Relaxed structures from a DFT study of a Ga vacancy near the interface of Al2O3 on GaN(0001)

They can include metastable forms and reference structures, such as a clean host or a free molecule. Learned potentials proposed many of the starting structures, and made any amorphous part.

A periodic cell (Al104Ga149H8N150O158, charge +3), relaxed in HSE06:
569
Lattice="11.037 11.47 0 -11.92 11.47 0 -0.3313 -0.3754 23.6772" pbc="T T T"
N -3.617 5.497 0.049
N 0.795 10.081 0.042
N -4.053 16.968 0.045
N 0.362 21.571 0.046
N 2.535 4.006 0.078
N -0.521 4.781 0.136
N -3.171 13.925 0.112
N 8.3 13.926 0.131
N 2.087 15.477 0.077
N -0.959 16.263 0.123
N 0.34 1.694 0.207
N 4.755 6.259 0.192
N 6.969 8.549 0.166
N -4.519 8.562 0.155
N -7.571 9.373 0.189
N 3.907 9.351 0.206
N -5.376 11.647 0.246
N 6.1 11.636 0.244
N -0.103 13.162 0.189
N 4.309 17.743 0.173
N 1.688 7.053 0.257
N -1.444 7.832 0.295
N -2.324 10.898 0.259
N 9.163 10.892 0.294
N 1.247 18.541 0.257
N -1.865 19.307 0.282
Ga 2.549 10.622 0.734
Ga 4.722 12.95 0.672
Ga -6.753 12.959 0.682
Ga -9.756 13.67 0.707
Ga 1.717 13.669 0.691
Ga -4.557 15.211 0.675
Ga 6.913 15.21 0.681
Ga -1 3.01 0.788
Ga 1.23 5.236 0.807
Ga -1.9 6.002 0.809
Ga -4.92 6.759 0.776
Ga 3.48 7.562 0.835
Ga 0.338 8.339 0.821
Ga -5.809 9.835 0.835
Ga 5.67 9.822 0.837
Ga -8.927 10.637 0.751
Ga -0.518 11.34 0.778
Ga -1.443 14.488 0.767
Ga -7.604 15.933 0.762
Ga 3.869 15.949 0.75
Ga 0.786 16.724 0.8
Ga -2.34 17.482 0.797
Ga -5.358 18.216 0.786
Ga 3.043 19.054 0.822
Ga -0.095 19.838 0.833
Ga -0.947 22.816 0.809
Ga -2.796 9.095 0.88
Ga 8.692 9.083 0.885
Ga -3.615 12.203 0.853
Ga 7.861 12.198 0.861
N 2.114 2.21 2.68
N -0.981 2.98 2.736
N 4.304 4.497 2.726
N 1.224 5.263 2.749
N -4.945 6.801 2.74
N 6.523 6.796 2.747
N 0.345 8.316 2.748
N -8.935 10.634 2.716
N 2.537 10.635 2.701
N -0.528 11.388 2.727
N 10.951 11.385 2.749
N -6.729 12.921 2.677
N 4.74 12.924 2.664
N 1.671 13.692 2.664
N -1.421 14.457 2.722
N -4.523 15.206 2.682
N 6.946 15.208 2.68
N 3.866 15.974 2.715
N 0.785 16.749 2.745
N -1.872 6.018 2.759
N 3.429 7.571 2.771
N -2.754 9.107 2.809
N 8.714 9.099 2.811
N -5.826 9.867 2.775
N 5.636 9.862 2.778
N -3.624 12.169 2.787
N 7.838 12.168 2.788
N -2.311 17.498 2.753
N 2.997 19.047 2.761
N -0.092 19.815 2.77
Ga 0.783 10.094 3.336
Ga -8.485 12.418 3.347
Ga 2.985 12.424 3.316
Ga -0.087 13.186 3.328
Ga -6.281 14.696 3.338
Ga 5.194 14.697 3.333
Ga 0.354 1.708 3.364
Ga 2.544 3.983 3.37
Ga -0.54 4.758 3.397
Ga -3.641 5.508 3.368
Ga 4.754 6.281 3.367
Ga 1.662 7.041 3.399
Ga -1.427 7.805 3.39
Ga -4.517 8.581 3.413
Ga 6.948 8.578 3.411
Ga -7.606 9.372 3.376
Ga 3.855 9.364 3.37
Ga -2.295 10.893 3.396
Ga 9.176 10.892 3.397
Ga -5.406 11.666 3.376
Ga 6.059 11.663 3.371
Ga -3.195 13.964 3.371
Ga 8.279 13.964 3.373
Ga 2.107 15.467 3.352
Ga -0.982 16.237 3.379
Ga -4.083 16.979 3.359
Ga 4.324 17.76 3.358
Ga 1.23 18.534 3.389
Ga -1.866 19.287 3.386
Ga 0.355 21.596 3.401
N 0.343 1.706 5.324
N 2.531 3.995 5.331
N -3.64 5.524 5.326
N -6.718 6.31 5.319
N 4.735 6.314 5.327
N 1.651 7.043 5.34
N -1.43 7.811 5.336
N -7.605 9.374 5.331
N 0.761 10.07 5.268
N 9.171 10.893 5.346
N -5.379 11.666 5.336
N 6.051 11.664 5.33
N -8.49 12.419 5.311
N 2.96 12.435 5.291
N -0.086 13.187 5.303
N -3.181 13.948 5.34
N 8.284 13.951 5.331
N -6.282 14.711 5.303
N 5.186 14.703 5.302
N 2.095 15.482 5.322
N -0.986 16.234 5.342
N -4.086 17.002 5.316
N 1.216 18.537 5.341
N -1.875 19.296 5.34
N 0.34 21.593 5.345
N -0.545 4.76 5.354
N -4.499 8.608 5.366
N 6.933 8.611 5.362
N 3.815 9.387 5.35
N -2.258 10.897 5.375
Ga 4.301 4.515 5.928
Ga 6.508 6.809 5.947
Ga -8.049 7.588 5.946
Ga 2.462 10.665 5.858
Ga -0.464 11.388 5.876
Ga -6.727 12.929 5.948
Ga 4.722 12.931 5.936
Ga -4.522 15.222 5.948
Ga 3.874 15.994 5.92
Ga -0.098 -0.071 5.983
Ga 2.102 2.212 5.975
Ga -0.98 2.974 5.977
Ga 1.214 5.272 6.004
Ga -1.875 6.035 5.981
Ga -4.944 6.813 5.958
Ga 3.394 7.58 5.96
Ga 0.327 8.306 6.027
Ga -2.714 9.098 5.984
Ga 8.722 9.109 5.968
Ga -5.837 9.885 5.966
Ga 5.59 9.885 5.961
Ga -8.936 10.643 5.97
Ga -3.609 12.156 5.977
Ga 7.835 12.164 5.952
Ga 1.659 13.712 5.955
Ga -1.414 14.447 5.956
Ga 6.954 15.217 5.954
Ga 0.773 16.761 5.972
Ga -2.325 17.513 5.953
Ga -0.112 19.814 5.976
N -0.097 -0.082 7.939
N 2.096 2.208 7.94
N -0.984 2.961 7.941
N -4.099 3.739 7.913
N 4.299 4.54 7.877
N -1.898 6.026 7.938
N -4.934 6.841 7.914
N 6.502 6.835 7.894
N -8.059 7.594 7.9
N 3.367 7.618 7.926
N 0.316 8.279 7.923
N 8.708 9.111 7.922
N -5.832 9.9 7.923
N 5.491 9.908 7.923
N -8.948 10.639 7.921
N 2.127 10.727 7.874
N -0.141 11.288 7.897
N 7.816 12.15 7.907
N -6.72 12.928 7.901
N 4.665 12.915 7.906
N 1.645 13.731 7.945
N -1.394 14.409 7.937
N -4.51 15.22 7.904
N 3.868 16.005 7.874
N -2.337 17.508 7.907
N -0.126 19.81 7.932
N 1.206 5.266 7.984
N -2.674 9.118 7.952
N -3.532 12.115 7.953
N 0.754 16.766 7.951
Ga -2.761 2.462 8.54
Ga 2.556 3.995 8.541
Ga -6.713 6.329 8.484
Ga 4.729 6.334 8.492
Ga -4.479 8.644 8.523
Ga 6.913 8.64 8.5
Ga -7.614 9.383 8.537
N 0.917 10.679 8.458
Ga 6.042 11.68 8.528
Ga -3.19 13.936 8.53
Ga -6.302 14.725 8.496
Ga 5.17 14.72 8.514
Ga 2.123 15.528 8.532
Ga -4.105 17.025 8.544
Ga 0.334 1.683 8.608
Ga -0.589 4.758 8.576
Ga -3.646 5.53 8.563
Ga 1.601 7.102 8.59
Ga -1.366 7.799 8.595
Ga 3.715 9.389 8.575
Ga -10.702 10.109 8.598
Ga -2.187 10.842 8.635
Ga 9.171 10.896 8.565
Ga -5.386 11.682 8.568
Ga -8.491 12.41 8.569
Ga 2.943 12.525 8.647
Ga -1.035 16.253 8.557
Ga 1.216 18.573 8.554
Ga -1.889 19.286 8.571
Ga -0.058 13.248 8.676
N -6.707 6.326 10.415
N 4.74 6.372 10.419
N 6.942 8.7 10.431
N -6.322 14.753 10.424
N -2.766 2.473 10.483
N 2.582 4.008 10.507
N -3.683 5.529 10.535
N -4.467 8.7 10.466
N -7.626 9.387 10.481
N 3.729 9.458 10.515
N 9.198 10.911 10.513
N -5.451 11.745 10.531
N 6.032 11.729 10.46
N -8.53 12.408 10.524
N -3.206 13.949 10.463
N 5.148 14.715 10.458
N 2.132 15.494 10.492
N -1.073 16.253 10.528
N -4.139 17.039 10.507
N 1.237 18.548 10.535
N -1.881 19.257 10.528
N 0.321 1.656 10.598
N -0.624 4.755 10.562
N 1.65 7.084 10.625
N -1.407 7.767 10.583
N -10.689 10.05 10.562
N -2.193 10.905 10.586
N 2.89 12.42 10.596
N -0.118 13.155 10.649
Ga 1.197 5.228 11.018
Ga -4.971 6.886 11.035
Ga 5.599 9.954 11.025
Ga -4.563 15.227 11.012
Ga 0.751 16.751 10.965
Ga -1.022 2.938 11.138
Ga -4.115 3.719 11.079
Ga 4.351 4.592 11.069
Ga 6.481 6.905 11.073
Ga -8.005 7.602 11.075
Ga 3.45 7.624 11.105
Ga -2.688 9.112 11.131
Ga 8.743 9.143 11.082
Ga -5.857 9.934 11.074
Ga 4.723 12.964 11.15
Ga -1.503 14.471 11.133
Ga 3.914 16.046 11.077
Ga 2.1 2.225 11.152
Ga -8.951 10.627 11.194
Ga -3.663 12.177 11.152
Ga 7.827 12.156 11.159
Ga -6.821 13.037 11.181
Ga 1.646 13.777 11.231
Ga -0.128 19.752 11.233
Ga -1.962 6.008 11.284
Ga -12.001 11.301 11.278
Ga -2.422 17.534 11.261
Ga 0.28 8.191 11.4
Ga 2.509 10.68 11.366
O 0.704 10.078 11.451
Ga -0.603 11.467 11.523
H -3.55 12.065 12.683
H 7.837 12.121 12.702
O 1.049 4.979 12.848
O -4.907 7.352 12.807
O 6.584 7.462 12.826
O 5.383 10.107 12.848
O -4.658 14.86 12.822
O 0.615 16.605 12.788
O -7.606 7.451 12.874
O 3.901 7.634 12.894
O -6.152 9.936 12.891
O -7.276 13.563 12.941
O 6.82 14.799 12.904
O -7.136 16.337 12.906
O -2.842 20.489 12.912
O 1.825 2.387 12.987
O -2.342 8.925 12.979
O 4.541 13.08 12.999
O 1.329 14.071 13.048
O -1.608 14.523 13.049
O 4.218 16.101 12.96
O -1.099 2.97 13.09
O -8.914 10.823 13.08
O -2.921 17.64 13.117
O -0.219 19.404 13.149
O -0.69 22.238 13.077
O -2.445 6.121 13.174
O 0.189 7.799 13.304
O 2.593 11.001 13.283
Al -3.376 7.624 13.647
O -0.486 11.554 13.568
Al -6.325 14.854 13.738
Al -0.083 15.237 13.742
Al -3.761 19.193 13.653
Al 0.544 3.486 13.773
Al -6.194 8.316 13.803
Al 5.334 8.49 13.815
Al 5.111 14.64 13.78
Al -2.77 2.88 13.879
Al 4.078 6.171 13.882
Al 4.334 11.11 13.899
Al -3.306 14.402 13.896
Al 3.551 17.492 13.909
Al 0.387 17.936 13.918
Al 0.843 6.29 13.991
Al -7.337 10.795 13.955
Al -1.342 20.75 14.053
Al -1.002 8.916 14.326
Al 1.138 11.096 14.345
Al -10.345 11.204 14.29
Al -8.939 13.848 14.371
Al 2.132 13.988 14.608
O 2.477 6.186 14.705
O -3.298 12.769 14.671
O -0.779 16.783 14.741
O -4.514 8.54 14.841
O 8.153 12.799 14.787
O 1.961 17.661 14.759
O -0.293 5.223 14.899
O 6.999 8.65 14.851
Al -1.781 11.873 14.93
O -6.441 11.956 14.921
Al -2.618 17.242 14.912
Al -2.142 5.693 14.968
O -6.388 6.78 15.029
O -7.227 9.348 14.991
O 4.382 9.598 14.966
O -7.725 15.068 14.996
O 0.418 0.844 15.148
O 5.075 6.961 15.069
O -5.177 14.429 15.143
O 3.577 14.907 15.052
O -2.305 19.119 15.101
O -2.565 3.994 15.181
O -1.868 7.568 15.194
O 0.582 9.639 15.235
O -2.072 10.172 15.219
O 9.465 10.308 15.234
O -8.884 12.22 15.191
O -2.913 15.499 15.161
O 0.269 21.161 15.22
O 1.475 3.141 15.283
O 4.862 12.109 15.262
O 6.127 14.434 15.292
Al 9.719 12.041 15.368
O 1.622 12.45 15.431
O 0.699 14.786 15.356
Al -4.934 12.6 15.512
O -3.941 5.923 15.738
Al 6.555 12.665 15.672
O -4.418 17.39 15.659
Al -3.566 9.59 15.937
Al 8.015 9.63 15.945
Al -5.017 7.273 16.137
Al 6.532 7.342 16.126
Al -4.035 4.203 16.325
Al -4.43 15.654 16.299
Al 2.538 6.558 16.431
O -4.362 11.019 16.42
O -1.198 12.776 16.355
O 7.191 11.055 16.534
Al -7.441 12.313 16.466
Al -0.606 16.402 16.528
Al 1.945 17.92 16.524
Al 0.71 2.064 16.599
Al 4.158 9.223 16.635
Al -0.073 5.203 16.683
O 0.803 6.745 16.738
O 2.682 8.285 16.715
Al -7.449 9.126 16.687
Al 0.441 13.436 16.683
Al -7.584 15.429 16.722
O -1.107 1.6 16.78
O -8.96 8.194 16.831
Al 3.905 15.392 16.764
Al 0.945 8.87 16.885
Al 4.266 12.367 16.904
O -2.184 17.23 16.905
O 0.302 17.783 16.937
Al 0.534 20.647 16.873
O -1.704 5.822 17.017
Al -1.95 7.584 17.14
O -3.578 8.267 17.115
O -5.767 12.898 17.131
Al -2.285 19.021 17.055
O -3.927 19.734 17.082
O -6.205 7.994 17.34
O -8.094 13.836 17.285
O 3.22 5.242 17.373
O 5.365 8.087 17.358
O -0.765 8.864 17.448
O -7.504 10.749 17.432
O 5.87 12.942 17.387
O 3.381 13.808 17.412
O -5.98 15.938 17.355
O 5.473 15.955 17.41
O 2.805 16.656 17.404
O -1.13 20.339 17.415
O 0.194 3.685 17.495
O -0.506 14.899 17.49
O 4.042 10.748 17.569
Al -2.131 13.819 17.742
O -3.324 15.152 17.7
O -2.961 3.813 17.792
Al -1.92 2.452 18.038
Al -4.752 11.803 17.961
Al 6.828 11.73 18.136
O -10.403 12.894 18.11
O 1.111 12.871 18.255
O 1.535 9.754 18.444
O -3.218 12.491 18.36
O -9.925 9.884 18.459
Al -2.41 5.322 18.74
Al -2.815 16.704 18.656
O 8.153 12.603 18.753
O -2.205 18.604 18.943
O -1.813 7.203 19.045
Al -8.575 13.8 18.983
Al -6.427 7.672 19.075
Al 5.089 7.663 19.061
Al -1.194 9.301 19.14
Al -1.596 20.808 19.083
O -5.539 10.832 19.209
Al 1.12 11.366 19.217
Al -10.354 11.484 19.197
Al 2.861 13.785 19.156
Al -6.005 16.08 19.182
Al 5.447 16.109 19.244
O 8.718 10.089 19.329
Al -7.368 10.668 19.345
O 5.976 10.734 19.301
O -0.611 10.995 19.294
O -1.041 22.515 19.295
Al 0.368 3.498 19.363
O 2.192 3.686 19.378
Al 2.947 5.332 19.378
O 4.667 5.99 19.375
O 1.653 6.629 19.418
O -7.74 8.831 19.389
O -2.787 10.096 19.391
O -1.355 13.593 19.387
Al -0.145 14.879 19.41
O 1.674 15.165 19.353
O -1.182 16.373 19.44
Al 2.472 16.797 19.384
O 4.195 17.474 19.434
O -0.873 2.239 19.475
O -0.753 4.963 19.454
O 3.755 8.777 19.461
Al 4.16 10.593 19.466
O 1.246 18.126 19.451
Al -2.059 11.943 19.61
O 3.011 12.007 19.631
O -8.511 12.078 19.586
Al 1.489 19.93 19.637
O -3.939 5.189 19.729
Al 1.944 8.421 19.674
Al 9.5 12.011 19.725
O -7.077 14.725 19.674
O 4.382 14.738 19.728
O -4.348 16.599 19.664
Al -0.633 18.106 19.77
Al -0.215 6.659 19.862
O -5.004 8.114 19.934
Al 7.184 9.603 19.882
Al -4.375 9.699 19.867
O 6.508 8.044 19.958
O -0.335 19.958 20.046
O 0.109 8.477 20.107
O 1.164 11.128 21.125
O -10.329 11.207 21.134
O 0.558 3.644 21.305
O 3.065 5.156 21.304
O -7.491 10.626 21.311
O -2.634 12.102 21.338
O -5.172 13.562 21.335
O 0.074 15.033 21.32
O 2.596 16.596 21.311
O 4.004 10.58 21.373
O 8.91 12.104 21.428
O 6.305 13.559 21.363
O 2.041 8.608 21.489
O -9.444 8.672 21.455
O 2.91 13.732 21.477
O -8.495 13.758 21.55
O -6.097 16.246 21.526
O 5.365 16.253 21.543
O -1.127 17.774 21.528
O -2.508 3.852 21.596
O -0.717 6.308 21.58
O 7.299 9.71 21.642
O -4.256 9.766 21.635
Al -6.663 14.41 21.559
Al 4.821 14.42 21.586
O -2.943 15.316 21.587
Al -4.299 16.585 21.634
Al -3.873 5.132 21.677
O -3.477 6.926 21.73
O -6.665 7.647 21.738
O -1.456 9.258 21.746
Al -8.743 11.932 21.685
Al 2.727 11.889 21.682
O -3.877 18.369 21.721
O -1.858 20.737 21.749
O 4.846 7.619 21.765
Al 0.475 9.558 21.782
Al 0.046 21.083 21.776
Al 2.256 3.651 21.86
Al -0.86 4.506 21.934
Al 6.648 8.039 21.913
Al -4.862 8.077 21.893
Al -3.567 13.603 21.903
Al 7.913 13.606 21.929
Al 1.775 15.108 21.87
Al -1.307 15.986 21.915
Al 4.497 5.881 22.014
Al -7.821 9.016 22.012
Al 3.667 8.958 22.035
Al 4.027 17.369 21.988
Al -2.723 10.485 22.11
Al -2.267 18.989 22.129
Al -1.872 7.526 22.151
Al 8.794 10.471 22.156
H -0.457 12.781 22.847
H -0.014 1.3 22.866
H 1.369 6.7 22.916
H -5.671 11.238 22.904
H 5.804 11.224 22.902
H 0.911 18.193 22.916
N 2.654 11.982 23.645
N 4.808 14.335 23.644
N -8.818 11.988 23.658
N -6.65 14.338 23.657
